Relaxed structures from a DFT study of cyclo[C(CC)CCHCHCHCH] adsorbed on Ru(10-15)

They can include metastable forms and reference structures, such as a clean host or a free molecule. Learned potentials proposed many of the starting structures, and made any amorphous part.

A slab (C8H4Ru80), relaxed in rev-vdW-DF2 with the first 40 atoms held:
92
Lattice="12.5651 0 0 -1.1695 10.7792 0 0 0 25" pbc="T T F"
Ru 6.883 0.747 6
Ru 6.591 3.442 6
Ru 6.299 6.136 6
Ru 6.006 8.831 6
Ru 0.308 0.034 6.134
Ru 0.016 2.728 6.134
Ru -0.276 5.423 6.134
Ru -0.569 8.118 6.134
Ru 4.544 1.856 6.803
Ru 4.252 4.551 6.803
Ru 3.96 7.246 6.803
Ru 3.667 9.941 6.803
Ru 10.535 1.143 6.937
Ru 10.242 3.838 6.937
Ru 9.95 6.533 6.937
Ru 9.657 9.227 6.937
Ru 2.498 0.271 7.607
Ru 2.205 2.966 7.607
Ru 1.913 5.661 7.607
Ru 1.621 8.355 7.607
Ru 8.196 2.252 7.741
Ru 7.903 4.947 7.741
Ru 7.611 7.642 7.741
Ru 7.318 10.337 7.741
Ru 0.159 1.381 8.411
Ru -0.134 4.075 8.411
Ru -0.426 6.77 8.411
Ru -0.718 9.465 8.411
Ru 6.149 0.667 8.544
Ru 5.857 3.362 8.544
Ru 5.564 6.057 8.544
Ru 5.272 8.752 8.544
Ru 10.385 2.49 9.214
Ru 10.092 5.185 9.214
Ru 9.8 7.88 9.214
Ru 9.508 10.574 9.214
Ru 3.81 1.777 9.348
Ru 3.518 4.471 9.348
Ru 3.225 7.166 9.348
Ru 2.933 9.861 9.348
Ru 8.328 0.904 10.014
Ru 8.063 3.591 10.035
Ru 7.776 6.282 10.018
Ru 7.447 8.977 9.999
Ru 1.774 0.19 10.126
Ru 1.468 2.88 10.119
Ru 1.18 5.584 10.105
Ru 0.889 8.273 10.11
Ru 5.995 2.001 10.805
Ru 5.69 4.722 10.782
Ru 5.409 7.406 10.8
Ru 5.118 10.095 10.785
Ru 11.386 6.695 10.949
Ru 11.981 1.321 10.961
Ru 11.685 4.008 10.964
Ru 11.107 9.405 10.952
Ru 3.929 0.431 11.644
Ru 3.633 3.117 11.632
Ru 3.344 5.825 11.63
Ru 3.053 8.518 11.635
Ru 9.039 7.805 11.708
Ru 8.755 10.406 11.725
Ru 9.655 2.412 11.817
Ru 9.32 5.118 11.847
Ru 1.593 1.522 12.346
Ru 1.335 4.237 12.332
Ru 1.003 6.937 12.328
Ru 0.756 9.591 12.324
Ru 7.171 3.547 12.54
Ru 6.928 6.26 12.467
Ru 6.646 8.883 12.479
Ru 7.532 0.844 12.589
Ru 12.035 2.709 13.139
Ru 11.712 5.41 13.145
Ru 11.352 8.085 13.096
Ru 10.94 10.725 13.143
Ru 5.268 1.947 13.248
Ru 4.976 4.647 13.227
Ru 4.698 7.339 13.234
Ru 4.431 10.037 13.232
C 10.251 0.499 13.477
C 9.198 1.416 13.705
C 8.734 3.888 13.809
C 9.566 2.744 14.15
C 9.176 5.189 14.203
H 8.438 5.994 14.342
C 10.82 2.914 14.889
C 10.448 5.39 14.886
C 11.268 4.253 15.183
H 11.138 2.098 15.546
H 10.578 6.304 15.475
H -0.466 4.375 15.88

A slab (C8H4Ru80), relaxed in rev-vdW-DF2 with the first 40 atoms held:
92
Lattice="12.5651 0 0 -1.1695 10.7792 0 0 0 25" pbc="T T F"
Ru 6.883 0.747 6
Ru 6.591 3.442 6
Ru 6.299 6.136 6
Ru 6.006 8.831 6
Ru 0.308 0.034 6.134
Ru 0.016 2.728 6.134
Ru -0.276 5.423 6.134
Ru -0.569 8.118 6.134
Ru 4.544 1.856 6.803
Ru 4.252 4.551 6.803
Ru 3.96 7.246 6.803
Ru 3.667 9.941 6.803
Ru 10.535 1.143 6.937
Ru 10.242 3.838 6.937
Ru 9.95 6.533 6.937
Ru 9.657 9.227 6.937
Ru 2.498 0.271 7.607
Ru 2.205 2.966 7.607
Ru 1.913 5.661 7.607
Ru 1.621 8.355 7.607
Ru 8.196 2.252 7.741
Ru 7.903 4.947 7.741
Ru 7.611 7.642 7.741
Ru 7.318 10.337 7.741
Ru 0.159 1.381 8.411
Ru -0.134 4.075 8.411
Ru -0.426 6.77 8.411
Ru -0.718 9.465 8.411
Ru 6.149 0.667 8.544
Ru 5.857 3.362 8.544
Ru 5.564 6.057 8.544
Ru 5.272 8.752 8.544
Ru 10.385 2.49 9.214
Ru 10.092 5.185 9.214
Ru 9.8 7.88 9.214
Ru 9.508 10.574 9.214
Ru 3.81 1.777 9.348
Ru 3.518 4.471 9.348
Ru 3.225 7.166 9.348
Ru 2.933 9.861 9.348
Ru 8.343 0.896 10.013
Ru 8.055 3.59 10.012
Ru 7.753 6.272 10.028
Ru 7.437 8.997 9.99
Ru 1.771 0.19 10.106
Ru 1.471 2.888 10.112
Ru 1.181 5.581 10.12
Ru 0.884 8.274 10.115
Ru 5.985 2.019 10.808
Ru 5.69 4.7 10.804
Ru 5.423 7.42 10.811
Ru 5.129 10.105 10.797
Ru 11.406 6.695 10.939
Ru 11.121 9.402 10.933
Ru 11.96 1.296 10.954
Ru 11.681 3.999 10.958
Ru 3.921 0.437 11.644
Ru 3.631 3.123 11.634
Ru 3.336 5.811 11.634
Ru 3.036 8.514 11.636
Ru 9.645 2.369 11.71
Ru 9.033 7.762 11.682
Ru 9.321 5.072 11.782
Ru 8.767 10.501 11.814
Ru 1.572 1.536 12.326
Ru 1.31 4.215 12.337
Ru 0.742 9.639 12.33
Ru 1.015 6.92 12.353
Ru 7.509 0.844 12.482
Ru 7.268 3.501 12.541
Ru 6.91 6.229 12.59
Ru 6.632 8.925 12.579
Ru 11.94 2.646 13.105
Ru 11.592 5.378 13.095
Ru 11.349 8.072 13.069
Ru 11.065 10.763 13.115
Ru 5.266 1.913 13.239
Ru 4.622 7.383 13.227
Ru 4.41 10.033 13.229
Ru 4.935 4.627 13.26
C 8.564 9.057 13.261
C 9.403 7.988 13.763
C 9.644 5.444 13.881
C 8.847 6.67 14.114
C 9.014 4.182 14.226
H 9.656 3.305 14.362
C 7.659 4.066 14.666
C 7.523 6.568 14.677
C 6.885 5.29 14.794
H 7.072 7.451 15.136
H 7.368 3.198 15.262
H 5.951 5.25 15.38

A slab (C8H4Ru80), relaxed in rev-vdW-DF2 with the first 40 atoms held:
92
Lattice="12.5651 0 0 -1.1695 10.7792 0 0 0 25" pbc="T T F"
Ru 6.883 0.747 6
Ru 6.591 3.442 6
Ru 6.299 6.136 6
Ru 6.006 8.831 6
Ru 0.308 0.034 6.134
Ru 0.016 2.728 6.134
Ru -0.276 5.423 6.134
Ru -0.569 8.118 6.134
Ru 4.544 1.856 6.803
Ru 4.252 4.551 6.803
Ru 3.96 7.246 6.803
Ru 3.667 9.941 6.803
Ru 10.535 1.143 6.937
Ru 10.242 3.838 6.937
Ru 9.95 6.533 6.937
Ru 9.657 9.227 6.937
Ru 2.498 0.271 7.607
Ru 2.205 2.966 7.607
Ru 1.913 5.661 7.607
Ru 1.621 8.355 7.607
Ru 8.196 2.252 7.741
Ru 7.903 4.947 7.741
Ru 7.611 7.642 7.741
Ru 7.318 10.337 7.741
Ru 0.159 1.381 8.411
Ru -0.134 4.075 8.411
Ru -0.426 6.77 8.411
Ru -0.718 9.465 8.411
Ru 6.149 0.667 8.544
Ru 5.857 3.362 8.544
Ru 5.564 6.057 8.544
Ru 5.272 8.752 8.544
Ru 10.385 2.49 9.214
Ru 10.092 5.185 9.214
Ru 9.8 7.88 9.214
Ru 9.508 10.574 9.214
Ru 3.81 1.777 9.348
Ru 3.518 4.471 9.348
Ru 3.225 7.166 9.348
Ru 2.933 9.861 9.348
Ru 8.332 0.906 10.005
Ru 8.048 3.594 10.005
Ru 7.759 6.295 10.013
Ru 7.443 8.996 10.003
Ru 1.771 0.193 10.121
Ru 1.471 2.893 10.119
Ru 1.175 5.578 10.115
Ru 0.893 8.28 10.127
Ru 6.005 2.018 10.806
Ru 5.71 4.703 10.809
Ru 5.43 7.41 10.817
Ru 5.111 10.103 10.783
Ru 11.983 1.285 10.946
Ru 11.396 6.693 10.941
Ru 11.127 9.376 10.925
Ru 11.677 3.99 10.954
Ru 3.632 3.128 11.645
Ru 3.336 5.806 11.639
Ru 3.929 0.416 11.652
Ru 9.627 2.407 11.731
Ru 9.344 5.083 11.68
Ru 9.054 7.807 11.731
Ru 3.05 8.509 11.65
Ru 8.771 10.535 11.738
Ru 1.616 1.562 12.327
Ru 1.257 4.22 12.344
Ru 1.001 6.921 12.332
Ru 0.713 9.637 12.349
Ru 7.541 0.829 12.477
Ru 7.264 3.481 12.479
Ru 6.999 6.162 12.529
Ru 6.679 8.881 12.583
Ru 11.907 2.613 13.095
Ru 11.551 5.364 13.131
Ru 11.327 8.001 13.149
Ru 10.973 10.724 13.122
Ru 5.305 1.929 13.231
Ru 4.987 4.604 13.237
Ru 4.673 7.328 13.239
Ru 4.445 10.01 13.231
C 9.454 9.34 13.327
C 8.395 8.47 13.705
C 8.722 7.165 14.274
C 10.154 6.842 14.378
C 7.733 6.261 14.771
C 10.507 5.661 15.105
H 6.762 6.675 15.071
C 8.158 5.02 15.355
C 9.494 4.741 15.535
H 11.507 5.578 15.559
H 7.401 4.332 15.736
H 9.797 3.825 16.046

A slab (C8H4Ru80), relaxed in rev-vdW-DF2 with the first 40 atoms held:
92
Lattice="12.5651 0 0 -1.1695 10.7792 0 0 0 25" pbc="T T F"
Ru 6.883 0.747 6
Ru 6.591 3.442 6
Ru 6.299 6.136 6
Ru 6.006 8.831 6
Ru 0.308 0.034 6.134
Ru 0.016 2.728 6.134
Ru -0.276 5.423 6.134
Ru -0.569 8.118 6.134
Ru 4.544 1.856 6.803
Ru 4.252 4.551 6.803
Ru 3.96 7.246 6.803
Ru 3.667 9.941 6.803
Ru 10.535 1.143 6.937
Ru 10.242 3.838 6.937
Ru 9.95 6.533 6.937
Ru 9.657 9.227 6.937
Ru 2.498 0.271 7.607
Ru 2.205 2.966 7.607
Ru 1.913 5.661 7.607
Ru 1.621 8.355 7.607
Ru 8.196 2.252 7.741
Ru 7.903 4.947 7.741
Ru 7.611 7.642 7.741
Ru 7.318 10.337 7.741
Ru 0.159 1.381 8.411
Ru -0.134 4.075 8.411
Ru -0.426 6.77 8.411
Ru -0.718 9.465 8.411
Ru 6.149 0.667 8.544
Ru 5.857 3.362 8.544
Ru 5.564 6.057 8.544
Ru 5.272 8.752 8.544
Ru 10.385 2.49 9.214
Ru 10.092 5.185 9.214
Ru 9.8 7.88 9.214
Ru 9.508 10.574 9.214
Ru 3.81 1.777 9.348
Ru 3.518 4.471 9.348
Ru 3.225 7.166 9.348
Ru 2.933 9.861 9.348
Ru 8.344 0.9 10.009
Ru 8.055 3.595 10.016
Ru 7.762 6.287 10.033
Ru 7.456 8.993 10.006
Ru 1.775 0.198 10.11
Ru 1.466 2.887 10.114
Ru 1.185 5.578 10.116
Ru 0.884 8.279 10.117
Ru 5.995 2.017 10.807
Ru 5.696 4.705 10.8
Ru 5.415 7.414 10.801
Ru 5.125 10.107 10.795
Ru 11.413 6.674 10.931
Ru 11.113 9.388 10.915
Ru 11.973 1.287 10.951
Ru 11.677 3.993 10.964
Ru 3.92 0.434 11.641
Ru 3.633 3.126 11.631
Ru 3.339 5.804 11.624
Ru 3.026 8.517 11.633
Ru 9.649 2.376 11.708
Ru 9.047 7.805 11.746
Ru 9.322 5.085 11.786
Ru 8.711 10.477 11.839
Ru 1.602 1.556 12.328
Ru 1.299 4.211 12.342
Ru 1.038 6.893 12.342
Ru 0.73 9.672 12.333
Ru 7.525 0.822 12.478
Ru 7.263 3.514 12.548
Ru 6.595 8.943 12.484
Ru 6.907 6.257 12.582
Ru 11.435 8.04 13.048
Ru 11.946 2.623 13.101
Ru 11.594 5.371 13.096
Ru 10.976 10.727 13.123
Ru 5.268 1.918 13.237
Ru 4.608 7.385 13.218
Ru 4.392 10.039 13.223
Ru 4.936 4.632 13.252
C 9.487 9.281 13.438
C 9.647 5.449 13.875
C 9.581 7.956 13.862
C 8.899 6.71 14.114
C 8.976 4.211 14.231
H 9.594 3.32 14.383
C 7.552 6.666 14.636
C 7.618 4.148 14.666
C 6.878 5.401 14.766
H 7.132 7.563 15.097
H 7.3 3.307 15.288
H 5.947 5.4 15.357

A slab (C8H4Ru80), relaxed in rev-vdW-DF2 with the first 40 atoms held:
92
Lattice="12.5651 0 0 -1.1695 10.7792 0 0 0 25" pbc="T T F"
Ru 6.883 0.747 6
Ru 6.591 3.442 6
Ru 6.299 6.136 6
Ru 6.006 8.831 6
Ru 0.308 0.034 6.134
Ru 0.016 2.728 6.134
Ru -0.276 5.423 6.134
Ru -0.569 8.118 6.134
Ru 4.544 1.856 6.803
Ru 4.252 4.551 6.803
Ru 3.96 7.246 6.803
Ru 3.667 9.941 6.803
Ru 10.535 1.143 6.937
Ru 10.242 3.838 6.937
Ru 9.95 6.533 6.937
Ru 9.657 9.227 6.937
Ru 2.498 0.271 7.607
Ru 2.205 2.966 7.607
Ru 1.913 5.661 7.607
Ru 1.621 8.355 7.607
Ru 8.196 2.252 7.741
Ru 7.903 4.947 7.741
Ru 7.611 7.642 7.741
Ru 7.318 10.337 7.741
Ru 0.159 1.381 8.411
Ru -0.134 4.075 8.411
Ru -0.426 6.77 8.411
Ru -0.718 9.465 8.411
Ru 6.149 0.667 8.544
Ru 5.857 3.362 8.544
Ru 5.564 6.057 8.544
Ru 5.272 8.752 8.544
Ru 10.385 2.49 9.214
Ru 10.092 5.185 9.214
Ru 9.8 7.88 9.214
Ru 9.508 10.574 9.214
Ru 3.81 1.777 9.348
Ru 3.518 4.471 9.348
Ru 3.225 7.166 9.348
Ru 2.933 9.861 9.348
Ru 8.314 0.919 9.992
Ru 8.053 3.6 10.016
Ru 7.775 6.309 10.023
Ru 7.473 8.976 10.027
Ru 1.763 0.182 10.12
Ru 1.475 2.881 10.113
Ru 1.174 5.574 10.112
Ru 0.892 8.268 10.117
Ru 5.997 2.014 10.797
Ru 5.701 4.719 10.803
Ru 5.408 7.394 10.796
Ru 5.125 10.107 10.811
Ru 11.991 1.317 10.928
Ru 11.114 9.38 10.946
Ru 11.663 3.986 10.952
Ru 11.381 6.696 10.955
Ru 3.921 0.43 11.64
Ru 3.63 3.127 11.637
Ru 3.335 5.81 11.637
Ru 3.05 8.508 11.639
Ru 9.329 5.088 11.735
Ru 8.729 10.472 11.68
Ru 9.634 2.436 11.798
Ru 9.003 7.829 11.883
Ru 1.596 1.524 12.332
Ru 1.274 4.225 12.328
Ru 1.019 6.903 12.331
Ru 0.761 9.586 12.347
Ru 7.218 3.549 12.482
Ru 6.946 6.194 12.485
Ru 6.623 8.879 12.485
Ru 7.491 0.817 12.591
Ru 11.933 2.676 13.112
Ru 11.626 5.338 13.097
Ru 11.338 8.043 13.108
Ru 11.056 10.751 13.084
Ru 5.289 1.95 13.239
Ru 5 4.637 13.239
Ru 4.703 7.321 13.233
Ru 4.398 10.023 13.242
C 9.386 0.999 13.27
C 10.289 0.035 13.731
C 9.358 8.301 13.963
H 9.605 6.196 14.506
C 9.333 9.642 14.569
C 9.744 7.232 14.845
C 9.634 9.81 15.944
C 10.089 7.452 16.19
H 10.748 0.038 16.363
C 10.013 8.733 16.739
H 10.381 6.602 16.809
H 10.253 8.893 17.791
